Relaxed structures: P63/mmc TaS2(0001) on Fm-3m LiI(110)

10 cells of TaS2(0001) on 4 of LiI(110), with [1-100] along [001]; the film is strained by +3.8% and +1.7% in the plane and −1.8% along its normal. The learned potential PET-MAD placed the film on the substrate, for up to three pairs of terminations. DFT then relaxed up to 6 Å on each side of the interface, with the rest of the substrate held and the rest of the film rigid, and the same atoms of each slab alone.

The interface (36 I, 36 Li, 40 S and 20 Ta atoms), relaxed in r2SCAN+rVV10:
132
Lattice="0 5.9701 0 -16.8861 0 0 0 0 43.2" pbc="T T F"
I -16.879 2.985 7.214
I -12.657 2.985 7.214
I -8.436 2.985 7.214
I -4.214 2.985 7.214
Li -16.884 0.009 7.642
Li -12.662 0.009 7.642
Li -8.441 0.009 7.642
Li -4.22 0.009 7.642
Li -14.765 2.994 9.139
Li -10.544 2.994 9.139
Li -6.322 2.994 9.139
Li -2.101 2.994 9.139
I -14.773 0.003 9.423
I -10.551 0.003 9.423
I -6.33 0.003 9.423
I -2.108 0.003 9.423
I -12.666 2.979 11.468
I -8.445 2.979 11.468
I -4.223 2.979 11.468
I -0.002 2.979 11.468
Li -12.664 0.003 11.555
Li -8.442 0.003 11.555
Li -4.221 0.003 11.555
Li 0.001 0.003 11.555
I -14.775 0 13.553
I -10.554 0 13.553
I -6.332 0 13.553
I -2.111 0 13.553
Li -14.775 2.985 13.553
Li -10.554 2.985 13.553
Li -6.332 2.985 13.553
Li -2.111 2.985 13.553
Li -12.665 0 15.664
Li -8.443 0 15.664
Li -4.221 0 15.664
Li 0 0 15.664
I -12.665 2.985 15.664
I -8.443 2.985 15.664
I -4.221 2.985 15.664
I 0 2.985 15.664
I -14.775 0 17.774
I -10.554 0 17.774
I -6.332 0 17.774
I -2.111 0 17.774
Li -14.775 2.985 17.774
Li -10.554 2.985 17.774
Li -6.332 2.985 17.774
Li -2.111 2.985 17.774
I -16.883 2.981 19.832
I -12.66 2.971 19.825
I -8.446 2.97 19.826
I -4.224 2.98 19.832
Li -16.878 5.964 19.804
Li -12.655 5.956 19.807
Li -8.451 5.956 19.807
Li -4.23 5.963 19.805
I -2.11 0.008 21.97
Li -10.553 2.944 22.011
Li -14.719 2.969 22.03
Li -6.387 2.965 22.03
Li -2.112 2.99 22.05
I -10.553 5.928 21.963
I -14.736 5.956 21.965
I -6.37 5.952 21.965
Li -16.846 5.919 23.782
Li -4.26 5.917 23.784
I -12.617 2.917 23.945
I -8.489 2.914 23.945
I -16.835 3.001 23.914
I -4.273 2.996 23.917
Li -12.622 5.809 23.886
Li -8.483 5.806 23.888
S -10.548 2.201 27.016
S -12.261 5.227 27.033
S -8.835 5.227 27.033
S -13.971 2.191 27.07
S -7.125 2.191 27.069
S -15.651 5.207 27.107
S -5.445 5.208 27.105
S -3.765 2.174 27.155
S -0.445 2.174 27.157
S -2.105 5.193 27.15
Ta -10.549 4.16 28.53
Ta -12.239 1.27 28.576
Ta -8.857 1.27 28.576
Ta -13.927 4.147 28.581
Ta -7.168 4.148 28.58
Ta -15.616 1.249 28.657
Ta -5.479 1.25 28.656
Ta -2.105 1.233 28.709
Ta -3.796 4.128 28.658
Ta -0.415 4.128 28.659
S -10.548 2.232 30.109
S -15.592 5.191 30.132
S -12.223 5.213 30.054
S -8.873 5.213 30.054
S -5.505 5.192 30.13
S -13.9 2.216 30.158
S -7.196 2.218 30.156
S -3.809 2.195 30.233
S -0.402 2.194 30.234
S -2.106 5.175 30.173
S -13.915 0.247 33.134
S -10.537 0.247 33.134
S -7.16 0.247 33.134
S -3.783 0.247 33.134
S -0.406 0.247 33.134
S -15.603 3.233 33.134
S -12.226 3.233 33.134
S -8.849 3.233 33.134
S -5.472 3.233 33.134
S -2.094 3.233 33.134
Ta -15.604 1.246 34.651
Ta -12.226 1.246 34.651
Ta -8.849 1.246 34.651
Ta -5.472 1.246 34.651
Ta -2.095 1.246 34.651
Ta -13.915 4.231 34.651
Ta -10.538 4.231 34.651
Ta -7.161 4.231 34.651
Ta -3.783 4.231 34.651
Ta -0.406 4.231 34.651
S -13.918 0.241 36.184
S -10.541 0.241 36.184
S -7.164 0.241 36.184
S -3.787 0.241 36.184
S -0.409 0.241 36.184
S -15.607 3.226 36.184
S -12.23 3.226 36.184
S -8.852 3.226 36.184
S -5.475 3.226 36.184
S -2.098 3.226 36.184

The strained slab of P63/mmc TaS2(0001) alone (40 S and 20 Ta atoms), relaxed in r2SCAN+rVV10:
60
Lattice="0 5.9701 0 -16.8861 0 0 0 0 22.4" pbc="T T F"
S -13.939 2.225 6.66
S -10.562 2.225 6.66
S -7.185 2.225 6.66
S -3.808 2.225 6.66
S -0.43 2.225 6.66
S -15.628 5.21 6.66
S -12.251 5.21 6.66
S -8.873 5.21 6.66
S -5.496 5.21 6.66
S -2.119 5.21 6.66
Ta -15.628 1.223 8.192
Ta -12.251 1.223 8.192
Ta -8.874 1.223 8.192
Ta -5.496 1.223 8.192
Ta -2.119 1.223 8.192
Ta -13.939 4.208 8.192
Ta -10.562 4.208 8.192
Ta -7.185 4.208 8.192
Ta -3.808 4.208 8.192
Ta -0.431 4.208 8.192
S -13.939 2.226 9.715
S -10.562 2.226 9.715
S -7.185 2.226 9.715
S -3.808 2.226 9.715
S -0.43 2.226 9.715
S -15.628 5.211 9.715
S -12.251 5.211 9.715
S -8.873 5.211 9.715
S -5.496 5.211 9.715
S -2.119 5.211 9.715
S -13.946 0.275 12.689
S -10.569 0.275 12.689
S -7.191 0.275 12.689
S -3.814 0.275 12.689
S -0.437 0.275 12.689
S -15.634 3.26 12.689
S -12.257 3.26 12.689
S -8.88 3.26 12.689
S -5.503 3.26 12.689
S -2.126 3.26 12.689
Ta -15.635 1.274 14.205
Ta -12.258 1.274 14.205
Ta -8.88 1.274 14.205
Ta -5.503 1.274 14.205
Ta -2.126 1.274 14.205
Ta -13.946 4.259 14.205
Ta -10.569 4.259 14.205
Ta -7.192 4.259 14.205
Ta -3.814 4.259 14.205
Ta -0.437 4.259 14.205
S -13.949 0.269 15.738
S -10.572 0.269 15.738
S -7.195 0.269 15.738
S -3.818 0.269 15.738
S -0.441 0.269 15.738
S -15.638 3.254 15.738
S -12.261 3.254 15.738
S -8.883 3.254 15.738
S -5.506 3.254 15.738
S -2.129 3.254 15.738
